Relaxed structures from a DFT study of an extra Cl atom in amorphous Ta2N

They can include metastable forms, forms that only their symmetry keeps from distorting, and reference structures, such as a clean host or a free molecule. Many lattices were held, and may come from another functional. Learned potentials proposed many of the starting structures, and made any amorphous part.

A cell of the glass with one added Cl atom (1 Cl, 36 N and 72 Ta atoms), relaxed in r2SCAN:
109
Lattice="11.5952 0.0112 0.1437 0.0127 11.5735 0.2392 0.1393 0.2396 11.2834" pbc="T T T"
Ta 4.698 2.822 0.242
N 1.647 6.49 0.341
Ta 3.646 10.204 0.409
Ta 6.434 5.453 0.511
Ta 11.237 7.282 0.529
Ta 0.799 10.264 0.559
N 6.551 1.733 0.711
Ta 6.319 10.007 0.928
Ta 9.455 9.768 0.975
Ta 3.391 5.362 1.17
Ta 2.466 1.126 1.302
N 9.337 7.58 1.28
Ta 1.019 3.635 1.48
N 10.858 5.079 1.56
Ta 8.226 0.607 1.689
N 5.173 4.338 1.751
Ta 2.004 7.734 1.886
Ta 5.107 0.615 1.958
Ta 8.656 5.386 2
Ta 7.443 7.787 1.995
Ta 10.007 2.996 2.287
Ta 6.895 3.082 2.298
Ta 4.595 7.841 2.433
N 7.985 9.957 2.534
Ta 11.415 0.422 2.736
Ta 11.574 9.067 3.119
Ta 2.836 10.289 3.11
Ta 3.94 3.318 3.188
N 8.305 2.04 3.368
Ta 5.928 5.498 3.544
Ta 10.959 5.917 3.477
N 0.994 7.285 3.783
N 6.433 7.597 3.779
Ta 6.212 9.779 3.76
Ta 2.137 5.374 3.89
N 9.949 7.91 3.901
N 6.005 3.48 4.069
Cl 6.031 0.59 4.244
Ta 2.335 1.167 4.216
N 2.119 3.254 4.205
N 4.282 9.018 4.25
Ta 9.196 9.881 4.279
Ta 0.083 3.214 4.505
Ta 8.433 3.863 4.598
Ta 9.501 1.134 4.689
Ta 8.323 6.867 4.71
Ta 2.372 8.271 4.987
N 0.297 5.238 5.105
Ta 0.439 10.744 5.223
N 2.487 10.569 5.285
Ta 5.379 7.696 5.53
Ta 11.079 7.899 5.654
N 3.735 1.34 5.849
Ta 5.388 2.722 5.801
N 8.398 11.268 5.809
N 10.057 2.878 5.865
Ta 4.473 10.896 5.86
Ta 4.044 5.369 5.952
Ta 2.493 3.089 6.364
Ta 10.151 5.268 6.488
Ta 7.129 9.738 6.522
N 7.322 2.954 6.568
Ta 6.894 5.204 6.733
Ta 1.479 5.807 6.794
Ta 11.502 1.461 7.049
N 5.1 9.156 7.083
N 5.236 6.44 7.334
Ta 9.839 10.653 7.258
Ta 7.322 0.668 7.38
Ta 0.972 8.953 7.51
Ta 9.044 7.94 7.564
N 0.333 10.98 7.621
N 9.457 1.022 7.747
Ta 9.098 3.052 7.814
Ta 3.573 7.725 7.845
Ta 4.128 1.222 7.925
N 1.883 1.869 8.014
Ta 6.457 7.81 8.389
N 2.746 9.568 8.435
Ta 6.314 3.051 8.539
Ta 0.439 3.653 8.456
N 1.546 7.125 8.487
N 10.17 4.693 8.661
Ta 11.073 6.669 8.84
Ta 4.75 10.242 8.886
Ta 8.187 5.394 9.088
Ta 1.892 11.372 9.062
Ta 5.023 5.497 9.296
Ta 7.805 10.014 9.447
N 4.658 2.173 9.649
Ta 10.789 9.524 9.7
Ta 9.295 0.707 9.777
N 3.659 7.009 9.848
Ta 1.966 5.596 9.906
Ta 2.556 2.641 9.995
Ta 6.213 0.8 10.201
N 6.451 4.296 10.228
Ta 2.167 8.504 10.227
N 0.8 3.682 10.646
N 3.565 4.465 10.559
Ta 8.745 7.619 10.57
N 1.854 0.746 10.688
Ta 10.582 4.76 10.896
Ta 5.244 7.971 10.855
N 10.857 11.253 10.939
Ta 8.191 3.147 10.995
N 8.582 5.378 11.146
N 8.023 11.259 11.276
Ta 11.405 1.693 11.362

A cell of the glass after its guest was taken out (36 N and 72 Ta atoms), relaxed in r2SCAN:
108
Lattice="11.5952 0.0112 0.1437 0.0127 11.5735 0.2392 0.1393 0.2396 11.2834" pbc="T T T"
Ta 4.672 2.827 0.29
N 1.65 6.507 0.326
Ta 6.432 5.423 0.496
Ta 11.235 7.29 0.505
Ta 3.735 10.177 0.51
Ta 0.827 10.279 0.579
N 6.484 1.703 0.784
Ta 6.419 9.878 0.766
Ta 9.461 9.769 0.973
Ta 3.381 5.397 1.157
Ta 2.453 1.15 1.299
N 9.348 7.579 1.251
Ta 1.014 3.695 1.449
N 10.843 5.062 1.535
Ta 8.02 0.515 1.844
N 5.155 4.353 1.76
Ta 1.957 7.712 1.923
Ta 8.663 5.388 1.987
Ta 7.462 7.798 1.989
Ta 4.998 0.659 2.154
Ta 9.999 2.975 2.269
Ta 4.593 7.885 2.348
Ta 6.85 3.066 2.361
N 7.971 9.927 2.541
Ta 11.468 0.482 2.784
Ta 11.564 9.101 3.139
Ta 3.963 3.346 3.239
Ta 2.819 10.314 3.155
N 8.297 2.06 3.393
Ta 5.939 5.564 3.468
Ta 10.969 5.908 3.465
Ta 6.102 9.977 3.589
N 6.448 7.662 3.746
N 0.965 7.306 3.813
Ta 2.126 5.368 3.903
N 9.945 7.928 3.886
N 6.008 3.637 4.173
N 4.268 9.028 4.2
Ta 2.438 1.19 4.271
N 2.165 3.246 4.298
Ta 9.165 9.887 4.279
Ta 0.115 3.193 4.516
Ta 8.489 3.908 4.558
Ta 9.483 1.136 4.693
Ta 8.325 6.884 4.714
Ta 2.376 8.259 5.018
N 0.31 5.222 5.1
N 2.509 10.571 5.303
Ta 0.457 10.752 5.258
Ta 5.379 7.727 5.468
Ta 5.442 2.404 5.634
Ta 11.091 7.874 5.647
N 8.392 11.285 5.805
N 10.074 2.854 5.857
Ta 4.055 5.372 5.923
Ta 4.518 10.915 5.854
N 3.713 1.273 5.958
Ta 2.556 3.074 6.43
N 7.274 2.91 6.538
Ta 10.162 5.272 6.47
Ta 7.114 9.777 6.454
Ta 6.903 5.184 6.667
Ta 1.498 5.798 6.793
Ta 11.502 1.451 7.059
N 5.09 9.168 7.051
Ta 7.279 0.674 7.325
N 5.24 6.433 7.276
Ta 9.825 10.665 7.283
Ta 9.052 7.959 7.533
Ta 0.988 8.934 7.524
N 0.301 10.95 7.703
N 9.446 1.023 7.766
Ta 9.059 3.048 7.767
Ta 3.591 7.734 7.825
Ta 4.115 1.16 7.995
N 1.856 1.849 8.046
Ta 6.488 7.795 8.283
Ta 0.42 3.645 8.445
Ta 6.221 3.05 8.476
N 1.541 7.125 8.49
N 2.754 9.558 8.477
N 10.141 4.68 8.632
Ta 11.061 6.657 8.817
Ta 4.798 10.206 8.91
Ta 8.151 5.358 9.062
Ta 1.88 11.354 9.101
Ta 5.017 5.475 9.252
Ta 7.819 10.019 9.439
N 4.665 2.129 9.711
Ta 10.809 9.537 9.707
Ta 9.312 0.755 9.797
N 3.675 6.998 9.816
Ta 1.956 5.596 9.899
Ta 2.576 2.668 9.959
Ta 6.23 0.789 10.244
N 6.437 4.268 10.2
Ta 2.28 8.519 10.289
N 0.795 3.693 10.623
N 3.571 4.474 10.555
Ta 8.711 7.609 10.56
N 1.839 0.791 10.698
Ta 5.352 7.915 10.759
Ta 10.559 4.755 10.862
Ta 8.127 3.145 11.043
N 10.866 11.278 10.984
N 8.568 5.363 11.128
N 8.083 11.297 11.294
Ta 11.452 1.715 11.37

A cell of the glass with one added Cl atom (1 Cl, 36 N and 72 Ta atoms), relaxed in r2SCAN:
109
Lattice="11.5952 0.0112 0.1437 0.0127 11.5735 0.2392 0.1393 0.2396 11.2834" pbc="T T T"
Ta 4.688 2.808 0.209
N 1.707 6.577 0.284
Ta 0.855 10.335 0.433
Ta 11.319 7.332 0.454
Ta 3.77 10.189 0.494
Ta 6.422 5.426 0.571
N 6.56 1.728 0.763
Ta 6.435 9.838 0.846
Ta 9.475 9.774 0.967
Ta 3.429 5.363 1.118
Ta 2.404 1.087 1.231
N 9.443 7.588 1.314
Ta 1.056 3.611 1.593
N 10.908 5.094 1.594
Ta 2.225 7.933 1.67
Ta 8.143 0.496 1.782
N 5.143 4.273 1.75
Ta 5.075 0.613 1.903
Ta 8.647 5.228 2.041
Ta 7.527 7.734 2.052
Ta 10.048 2.898 2.283
Ta 6.897 2.981 2.421
Ta 11.22 0.065 2.466
Ta 4.644 7.786 2.585
N 7.935 9.87 2.559
Ta 11.586 8.864 3.105
Ta 3.852 3.228 3.167
Ta 2.657 10.374 3.204
N 1.143 7.143 3.264
N 8.338 2 3.458
Ta 10.85 5.994 3.482
Ta 5.888 5.416 3.586
Ta 6.04 9.948 3.613
Ta 2.227 5.469 3.679
N 6.444 7.623 3.787
Ta 1.451 1.413 3.928
N 1.843 3.443 3.938
N 5.751 3.347 4.014
N 9.971 7.864 4.008
Cl 5.318 0.543 4.331
Ta 9.098 9.823 4.301
N 4.184 9.17 4.436
Ta 9.723 0.986 4.54
Ta 8.66 3.828 4.72
Ta 8.257 6.8 4.689
Ta 2.398 8.055 4.847
Ta 11.54 3.694 5.082
N 2.405 11.476 5.084
N 0.133 5.841 5.191
Ta 0.431 10.516 5.185
Ta 5.556 7.702 5.603
N 8.37 11.313 5.742
N 10.018 2.538 5.832
Ta 4.04 5.464 5.849
Ta 10.939 7.947 5.843
Ta 5.386 2.958 5.898
Ta 2.516 3.16 6.081
Ta 3.609 10.385 6.297
N 7.37 2.974 6.572
Ta 6.919 9.961 6.59
Ta 6.953 5.217 6.738
Ta 10.051 5.493 6.684
Ta 1.451 5.884 6.745
Ta 11.467 1.458 6.979
Ta 9.781 10.665 7.177
N 5.317 11.377 7.155
N 5.278 6.342 7.346
N 5.181 8.903 7.259
Ta 7.225 0.726 7.433
Ta 1.116 8.998 7.439
Ta 8.819 7.935 7.514
N 0.269 10.973 7.696
N 9.427 1.007 7.767
N 1.939 1.996 7.83
Ta 9.206 3.083 7.752
Ta 3.619 7.611 7.793
Ta 4.183 1.317 7.855
N 2.932 9.724 8.243
Ta 0.446 3.752 8.297
N 1.584 7.167 8.452
Ta 6.501 7.73 8.54
Ta 6.483 3.02 8.625
N 10.168 4.767 8.732
Ta 11.091 6.795 8.923
Ta 1.925 11.47 8.925
Ta 4.947 10.221 8.979
Ta 8.187 5.378 9.174
Ta 5.045 5.444 9.285
Ta 7.841 9.993 9.472
N 4.674 2.205 9.591
Ta 10.819 9.606 9.642
Ta 9.258 0.739 9.769
N 3.663 6.973 9.825
Ta 2.542 2.659 9.935
Ta 1.953 5.638 9.89
Ta 2.248 8.593 10.085
Ta 6.238 0.785 10.284
N 6.46 4.284 10.292
N 3.546 4.459 10.54
N 1.749 0.836 10.556
N 0.809 3.719 10.553
Ta 8.758 7.615 10.628
Ta 10.632 4.785 10.948
Ta 5.158 7.911 10.928
N 10.846 11.319 10.9
Ta 8.207 3.135 11.085
Ta 11.379 1.829 11.224
N 8.61 5.369 11.201
N 8.06 11.26 11.293

A cell of the glass after its guest was taken out (36 N and 72 Ta atoms), relaxed in r2SCAN:
108
Lattice="11.5952 0.0112 0.1437 0.0127 11.5735 0.2392 0.1393 0.2396 11.2834" pbc="T T T"
Ta 4.723 2.876 0.198
N 1.707 6.579 0.3
Ta 0.858 10.355 0.44
Ta 11.316 7.35 0.467
Ta 3.766 10.211 0.481
Ta 6.402 5.397 0.624
N 6.507 1.72 0.855
Ta 6.423 9.857 0.856
Ta 9.468 9.804 0.983
Ta 3.436 5.351 1.127
Ta 2.411 1.13 1.229
N 9.431 7.601 1.317
Ta 1.028 3.659 1.53
N 10.907 5.118 1.585
Ta 2.248 7.94 1.675
Ta 8.113 0.522 1.847
N 5.15 4.237 1.898
Ta 5.06 0.675 2.092
Ta 8.658 5.285 2.053
Ta 7.514 7.76 2.058
Ta 10.027 2.922 2.295
Ta 11.256 0.107 2.473
Ta 6.848 2.972 2.577
Ta 4.665 7.774 2.609
N 7.926 9.899 2.581
Ta 3.747 3.219 3.135
Ta 11.601 8.916 3.112
Ta 2.784 10.425 3.226
N 1.14 7.196 3.254
N 8.377 2.003 3.484
Ta 10.86 6.035 3.471
Ta 5.984 5.382 3.638
Ta 6.009 9.993 3.588
N 5.341 1.892 3.719
Ta 2.166 5.501 3.711
N 6.451 7.558 3.804
Ta 1.459 1.427 3.944
N 1.806 3.473 3.96
N 10 7.904 4.013
Ta 9.096 9.848 4.316
N 4.221 9.18 4.447
Ta 9.752 1 4.572
Ta 8.605 3.862 4.702
Ta 8.269 6.857 4.712
Ta 2.426 8.055 4.87
Ta 11.541 3.714 5.103
N 2.461 11.525 5.107
N 0.152 5.844 5.183
Ta 0.461 10.545 5.199
Ta 5.566 2.868 5.457
Ta 5.541 7.695 5.607
N 10.017 2.561 5.837
Ta 4.108 5.369 5.766
Ta 10.962 7.96 5.849
N 8.385 11.343 5.755
Ta 2.515 3.122 6.088
Ta 3.596 10.345 6.27
N 7.343 2.973 6.532
Ta 6.912 9.974 6.548
Ta 6.958 5.215 6.713
Ta 10.046 5.521 6.7
Ta 1.474 5.871 6.75
N 5.368 11.464 6.944
Ta 11.461 1.473 7.011
Ta 9.786 10.689 7.201
N 5.272 6.324 7.316
N 5.185 8.914 7.265
Ta 7.257 0.757 7.389
Ta 8.841 7.953 7.524
Ta 1.116 9.01 7.455
Ta 9.192 3.108 7.747
N 0.286 10.988 7.689
N 9.425 1.03 7.784
Ta 4.268 1.31 7.786
N 1.981 1.988 7.83
Ta 3.619 7.59 7.777
N 2.934 9.72 8.245
Ta 0.435 3.761 8.324
N 1.592 7.176 8.454
Ta 6.51 7.743 8.53
Ta 6.417 3.049 8.573
N 10.156 4.782 8.742
Ta 11.098 6.809 8.931
Ta 4.931 10.261 8.949
Ta 1.945 11.489 8.922
Ta 8.156 5.359 9.196
Ta 5.059 5.478 9.289
Ta 7.814 10.016 9.477
N 4.657 2.221 9.562
Ta 10.809 9.616 9.661
Ta 9.229 0.775 9.795
N 3.671 7.002 9.837
Ta 2.566 2.684 9.892
Ta 1.974 5.653 9.892
Ta 2.247 8.603 10.084
Ta 6.193 0.81 10.288
N 6.453 4.269 10.305
N 1.797 0.851 10.548
N 3.558 4.475 10.533
N 0.818 3.741 10.561
Ta 8.734 7.615 10.643
Ta 10.61 4.786 10.943
Ta 5.171 7.922 10.949
N 10.838 11.339 10.902
Ta 11.404 1.827 11.221
Ta 8.171 3.134 11.169
N 8.589 5.377 11.221
N 8.04 11.293 11.322

A cell of the glass after its guest was taken out (36 N and 72 Ta atoms), relaxed in r2SCAN:
108
Lattice="11.5952 0.0112 0.1437 0.0127 11.5735 0.2392 0.1393 0.2396 11.2834" pbc="T T T"
Ta 4.675 2.832 0.285
N 1.659 6.516 0.328
Ta 6.428 5.424 0.498
Ta 11.242 7.293 0.507
Ta 3.743 10.172 0.503
Ta 0.828 10.279 0.575
N 6.485 1.697 0.783
Ta 6.423 9.871 0.771
Ta 9.465 9.767 0.977
Ta 3.377 5.387 1.165
Ta 2.454 1.141 1.291
N 9.352 7.575 1.253
Ta 1.019 3.673 1.461
N 10.853 5.066 1.53
Ta 8.029 0.515 1.838
N 5.158 4.353 1.766
Ta 1.986 7.737 1.901
Ta 8.66 5.379 1.984
Ta 7.466 7.794 1.992
Ta 5.004 0.664 2.153
Ta 10 2.971 2.279
Ta 6.852 3.061 2.359
Ta 4.606 7.882 2.364
N 7.98 9.93 2.556
Ta 11.467 0.477 2.778
Ta 2.82 10.328 3.146
Ta 3.962 3.356 3.245
Ta 11.571 9.095 3.152
N 8.298 2.05 3.394
Ta 5.947 5.562 3.475
Ta 10.948 5.906 3.452
Ta 6.105 9.996 3.584
N 0.999 7.315 3.765
N 6.458 7.663 3.751
Ta 2.128 5.391 3.897
N 9.954 7.907 3.89
N 6.026 3.633 4.177
N 4.282 9.047 4.205
Ta 2.425 1.209 4.263
N 2.143 3.266 4.282
Ta 9.177 9.859 4.291
Ta 0.098 3.258 4.546
Ta 8.46 3.893 4.57
Ta 9.5 1.14 4.694
Ta 8.325 6.884 4.729
Ta 2.398 8.277 5.01
N 0.278 5.325 5.125
Ta 0.457 10.759 5.248
N 2.51 10.573 5.293
Ta 5.387 7.733 5.469
Ta 5.439 2.403 5.633
Ta 11.149 7.741 5.633
Ta 4.511 10.91 5.845
N 8.398 11.287 5.795
N 3.708 1.271 5.949
N 10.055 2.871 5.872
Ta 4.052 5.39 5.904
Ta 2.553 3.082 6.417
N 7.27 2.911 6.543
Ta 10.121 5.242 6.498
Ta 7.123 9.777 6.455
Ta 6.893 5.184 6.676
Ta 1.502 5.796 6.812
Ta 11.502 1.452 7.054
N 5.098 9.171 7.05
Ta 7.278 0.672 7.322
N 5.236 6.435 7.278
Ta 9.824 10.665 7.281
Ta 9.075 7.957 7.533
Ta 0.975 8.929 7.514
N 0.302 10.951 7.684
N 9.445 1.015 7.764
Ta 9.046 3.035 7.797
Ta 3.592 7.737 7.82
Ta 4.115 1.163 7.986
N 1.858 1.854 8.037
Ta 6.49 7.797 8.284
Ta 0.421 3.643 8.448
Ta 6.217 3.052 8.479
N 1.545 7.128 8.498
N 2.751 9.561 8.457
N 10.136 4.671 8.652
Ta 11.06 6.647 8.83
Ta 4.793 10.208 8.905
Ta 8.144 5.362 9.066
Ta 1.874 11.354 9.089
Ta 5.01 5.479 9.255
Ta 7.819 10.014 9.435
N 4.659 2.127 9.709
Ta 10.808 9.53 9.702
Ta 9.313 0.737 9.798
N 3.672 7.001 9.812
Ta 1.953 5.598 9.908
Ta 2.572 2.666 9.957
Ta 6.221 0.784 10.245
N 6.423 4.265 10.208
Ta 2.264 8.523 10.265
N 0.796 3.688 10.63
N 3.565 4.472 10.557
Ta 8.715 7.607 10.561
N 1.831 0.791 10.688
Ta 5.338 7.916 10.765
Ta 10.559 4.747 10.875
Ta 8.12 3.139 11.035
N 10.866 11.269 10.982
N 8.564 5.354 11.127
N 8.079 11.291 11.293
Ta 11.442 1.714 11.367

A cell of the glass after its guest was taken out (36 N and 72 Ta atoms), relaxed in r2SCAN:
108
Lattice="11.5952 0.0112 0.1437 0.0127 11.5735 0.2392 0.1393 0.2396 11.2834" pbc="T T T"
N 1.616 6.538 0.343
Ta 4.616 2.809 0.356
Ta 6.426 5.393 0.496
Ta 11.213 7.328 0.499
Ta 3.729 10.212 0.529
Ta 0.815 10.317 0.588
Ta 6.426 9.896 0.759
N 6.452 1.752 0.894
Ta 9.446 9.81 0.969
Ta 3.421 5.53 1.076
N 9.333 7.61 1.248
Ta 2.413 1.205 1.322
N 10.819 5.116 1.523
Ta 1.006 3.849 1.605
N 5.065 4.34 1.771
Ta 7.981 0.563 1.921
Ta 1.906 7.786 1.938
Ta 8.651 5.395 2.009
Ta 7.452 7.821 1.994
Ta 4.982 0.654 2.211
Ta 9.94 3.001 2.256
Ta 4.557 7.954 2.344
N 7.961 9.952 2.522
Ta 6.724 3.087 2.554
Ta 11.563 0.567 2.82
N 1.597 2.285 2.949
Ta 11.509 9.167 3.131
Ta 3.628 3.377 3.203
Ta 2.821 10.344 3.182
Ta 5.818 5.625 3.376
N 8.292 2.118 3.478
Ta 11.009 5.958 3.452
Ta 6.129 9.984 3.627
N 6.426 7.655 3.739
Ta 2.175 5.627 3.889
N 0.902 7.427 3.857
N 9.913 7.963 3.908
N 4.286 9.068 4.233
N 5.433 3.824 4.286
Ta 9.143 9.931 4.272
Ta 2.481 1.059 4.407
Ta 0.419 3.232 4.475
Ta 8.656 3.99 4.58
Ta 9.574 1.168 4.691
Ta 8.311 6.93 4.732
N 0.373 5.249 5.06
Ta 2.418 8.276 5.069
Ta 0.452 10.75 5.3
N 2.505 10.474 5.383
Ta 5.371 7.711 5.479
Ta 5.396 2.339 5.576
Ta 11.09 7.923 5.654
N 10.267 2.821 5.783
Ta 4.207 5.162 5.773
N 8.438 11.325 5.821
Ta 4.528 10.793 5.901
N 3.77 1.147 6.029
N 7.277 2.876 6.44
Ta 2.566 2.963 6.438
Ta 7.145 9.785 6.445
Ta 10.27 5.337 6.471
Ta 6.931 5.147 6.668
Ta 1.563 5.718 6.76
Ta 11.568 1.444 7.04
N 5.142 9.105 7.098
N 5.25 6.369 7.245
Ta 7.334 0.683 7.344
Ta 9.833 10.679 7.3
Ta 9.076 7.963 7.542
Ta 1.015 8.908 7.547
Ta 9.105 3.076 7.627
N 0.316 10.925 7.739
N 9.495 1.054 7.767
Ta 3.607 7.658 7.83
Ta 4.166 1.119 8.047
N 1.878 1.794 8.068
Ta 6.531 7.755 8.274
Ta 0.423 3.647 8.444
Ta 6.255 3.027 8.453
N 1.563 7.067 8.457
N 2.78 9.522 8.504
N 10.154 4.678 8.623
Ta 11.09 6.663 8.832
Ta 4.837 10.16 8.946
Ta 8.171 5.296 9.074
Ta 1.899 11.325 9.129
Ta 5.026 5.448 9.245
Ta 7.851 10.022 9.445
N 4.691 2.132 9.749
Ta 10.817 9.563 9.713
Ta 9.303 0.824 9.81
Ta 2.589 2.661 9.939
Ta 1.949 5.59 9.923
N 3.682 6.968 9.88
N 6.47 4.253 10.184
Ta 6.241 0.801 10.294
Ta 2.325 8.529 10.332
N 0.809 3.7 10.637
N 3.577 4.464 10.557
Ta 8.681 7.59 10.573
N 1.855 0.807 10.71
Ta 5.399 7.902 10.753
Ta 10.566 4.753 10.862
N 10.86 11.332 10.984
Ta 8.11 3.154 11.163
N 8.57 5.377 11.157
N 8.087 11.347 11.309
Ta 11.462 1.775 11.378

A cell of the glass after its guest was taken out (36 N and 72 Ta atoms), relaxed in r2SCAN:
108
Lattice="11.5952 0.0112 0.1437 0.0127 11.5735 0.2392 0.1393 0.2396 11.2834" pbc="T T T"
Ta 4.69 2.829 0.2
N 1.527 6.368 0.333
Ta 6.428 5.425 0.477
Ta 11.16 7.288 0.51
Ta 3.657 10.277 0.526
Ta 0.781 10.289 0.589
Ta 6.386 9.921 0.748
N 6.45 1.735 0.901
Ta 3.491 5.614 0.882
Ta 9.429 9.814 0.972
N 9.298 7.619 1.249
Ta 2.333 1.25 1.419
Ta 1.049 4.085 1.406
N 10.75 5.109 1.508
N 5.062 4.373 1.681
Ta 7.986 0.568 1.887
Ta 1.831 7.668 1.939
Ta 8.632 5.401 2.003
Ta 7.415 7.829 1.973
Ta 4.912 0.698 2.225
Ta 9.988 2.99 2.232
Ta 4.495 7.979 2.289
Ta 6.71 3.089 2.546
N 7.938 9.96 2.504
Ta 11.369 0.413 2.762
Ta 3.72 3.307 2.975
Ta 11.472 9.073 3.144
Ta 2.597 10.334 3.12
Ta 5.82 5.618 3.345
N 8.263 2.131 3.46
Ta 10.984 5.891 3.486
Ta 6.084 9.943 3.564
N 6.362 7.659 3.712
Ta 2.115 5.462 3.882
N 0.867 7.306 3.885
N 9.863 7.944 3.923
N 4.173 9.055 4.17
Ta 0.405 3.082 4.346
N 5.366 3.778 4.273
Ta 9.085 9.925 4.282
Ta 2.526 1.141 4.517
Ta 8.661 3.991 4.559
Ta 9.519 1.169 4.686
N 2.55 3.372 4.657
Ta 8.272 6.906 4.735
Ta 2.314 8.268 5.015
N 0.409 5.074 5.059
N 2.364 10.566 5.296
Ta 0.351 10.734 5.274
Ta 5.303 7.737 5.453
Ta 5.429 2.252 5.628
Ta 4.406 10.773 5.598
N 10.288 2.793 5.75
Ta 4.234 5.128 5.662
Ta 11.008 7.93 5.688
N 8.419 11.332 5.81
N 5.752 0.253 6.343
N 7.253 2.92 6.449
Ta 10.34 5.312 6.442
Ta 7.017 9.897 6.438
Ta 2.615 3.145 6.696
Ta 6.881 5.127 6.662
Ta 1.538 5.831 6.798
Ta 11.578 1.458 7.035
N 5.032 9.135 7.075
N 5.199 6.378 7.172
Ta 9.787 10.697 7.315
Ta 7.418 0.77 7.414
Ta 9.006 7.971 7.512
Ta 9.136 3.108 7.616
Ta 0.984 8.953 7.553
N 9.539 1.082 7.764
Ta 3.567 7.668 7.845
N 0.295 10.948 7.76
Ta 4.175 1.132 7.86
N 1.872 1.758 8.112
Ta 6.51 7.76 8.214
Ta 6.263 3.036 8.476
Ta 0.364 3.631 8.487
N 1.53 7.125 8.501
N 2.728 9.51 8.543
N 10.121 4.732 8.601
Ta 11.062 6.706 8.836
Ta 4.737 10.133 8.977
Ta 8.135 5.323 9.067
Ta 1.912 11.334 9.133
Ta 5 5.463 9.176
Ta 7.807 10.045 9.424
N 4.643 2.079 9.623
Ta 10.779 9.582 9.715
Ta 9.304 0.856 9.835
Ta 1.956 5.544 9.834
Ta 2.582 2.61 9.951
N 3.674 6.944 9.96
N 6.423 4.262 10.197
Ta 6.24 0.813 10.273
N 3.596 4.439 10.44
Ta 2.293 8.464 10.364
N 0.83 3.701 10.617
Ta 8.666 7.62 10.553
Ta 5.415 7.945 10.708
N 1.897 0.751 10.764
Ta 10.518 4.733 10.809
N 10.855 11.338 10.97
Ta 8.093 3.159 11.141
N 8.552 5.377 11.133
N 8.079 11.344 11.299
Ta 11.464 1.753 11.397

A cell of the glass after its guest was taken out (36 N and 72 Ta atoms), relaxed in r2SCAN:
108
Lattice="11.5952 0.0112 0.1437 0.0127 11.5735 0.2392 0.1393 0.2396 11.2834" pbc="T T T"
Ta 4.743 2.89 0.215
N 1.669 6.514 0.337
Ta 11.255 7.307 0.506
Ta 3.717 10.192 0.452
Ta 0.83 10.296 0.549
Ta 6.42 5.398 0.58
Ta 6.414 9.877 0.82
N 6.484 1.694 0.855
Ta 9.481 9.781 1.004
Ta 3.401 5.365 1.156
Ta 2.463 1.141 1.298
N 9.356 7.577 1.263
Ta 1.009 3.653 1.478
N 10.876 5.086 1.537
Ta 8.103 0.528 1.875
N 5.169 4.307 1.869
Ta 2.051 7.774 1.857
Ta 8.682 5.401 2.013
Ta 7.466 7.779 2.011
Ta 5.079 0.654 2.197
Ta 9.996 2.98 2.324
Ta 4.639 7.824 2.434
Ta 6.84 3.053 2.524
N 8.006 9.912 2.558
Ta 11.425 0.42 2.734
Ta 3.784 3.281 3.083
Ta 11.576 9.064 3.122
Ta 2.842 10.32 3.113
Ta 10.964 5.939 3.44
N 8.326 2.061 3.472
Ta 5.989 5.456 3.617
Ta 6.174 9.937 3.622
N 5.398 2.013 3.666
N 1.036 7.322 3.723
N 6.446 7.602 3.776
Ta 2.122 5.438 3.886
N 9.962 7.908 3.904
Ta 2.233 1.169 4.233
N 2.076 3.298 4.216
N 4.302 9.053 4.214
Ta 9.199 9.886 4.303
Ta 0.067 3.353 4.576
Ta 8.504 3.957 4.617
Ta 9.558 1.137 4.722
Ta 8.318 6.931 4.777
Ta 2.398 8.294 5
N 0.266 5.404 5.142
Ta 0.427 10.73 5.243
N 2.49 10.563 5.285
Ta 5.524 2.704 5.539
Ta 5.38 7.751 5.495
Ta 11.15 7.746 5.647
N 3.792 1.37 5.771
Ta 4.456 10.955 5.772
N 8.391 11.325 5.799
N 10.088 2.878 5.916
Ta 4.129 5.327 5.861
Ta 2.523 3.086 6.353
N 7.322 2.983 6.5
Ta 7.11 9.824 6.464
Ta 10.123 5.306 6.559
Ta 6.928 5.234 6.689
Ta 1.505 5.811 6.812
N 5.083 9.21 7.032
Ta 11.514 1.477 7.073
Ta 7.288 0.74 7.346
N 5.239 6.448 7.286
Ta 9.813 10.699 7.289
Ta 0.98 8.952 7.51
Ta 9.069 7.985 7.551
N 0.308 10.969 7.662
N 9.444 1.044 7.789
Ta 9.075 3.072 7.811
Ta 3.592 7.745 7.816
Ta 4.165 1.25 7.867
N 1.913 1.867 7.997
Ta 6.473 7.835 8.31
N 2.755 9.58 8.428
Ta 6.291 3.082 8.508
Ta 0.444 3.67 8.455
N 1.553 7.142 8.496
N 10.156 4.704 8.697
Ta 11.071 6.683 8.868
Ta 4.773 10.261 8.857
Ta 1.918 11.391 9.046
Ta 8.147 5.382 9.137
Ta 5.041 5.512 9.268
Ta 7.786 10.035 9.446
N 4.674 2.165 9.643
Ta 10.798 9.554 9.704
Ta 9.27 0.762 9.826
N 3.668 7.013 9.821
Ta 1.977 5.612 9.908
Ta 2.588 2.658 9.957
Ta 6.187 0.791 10.244
Ta 2.22 8.525 10.22
N 6.439 4.288 10.253
N 3.572 4.475 10.539
N 0.81 3.689 10.641
Ta 8.704 7.633 10.583
N 1.862 0.78 10.665
Ta 5.294 7.917 10.823
Ta 10.566 4.734 10.907
N 10.852 11.284 10.961
Ta 8.119 3.123 11.129
N 8.575 5.352 11.177
Ta 11.438 1.715 11.347
N 8.052 11.297 11.32
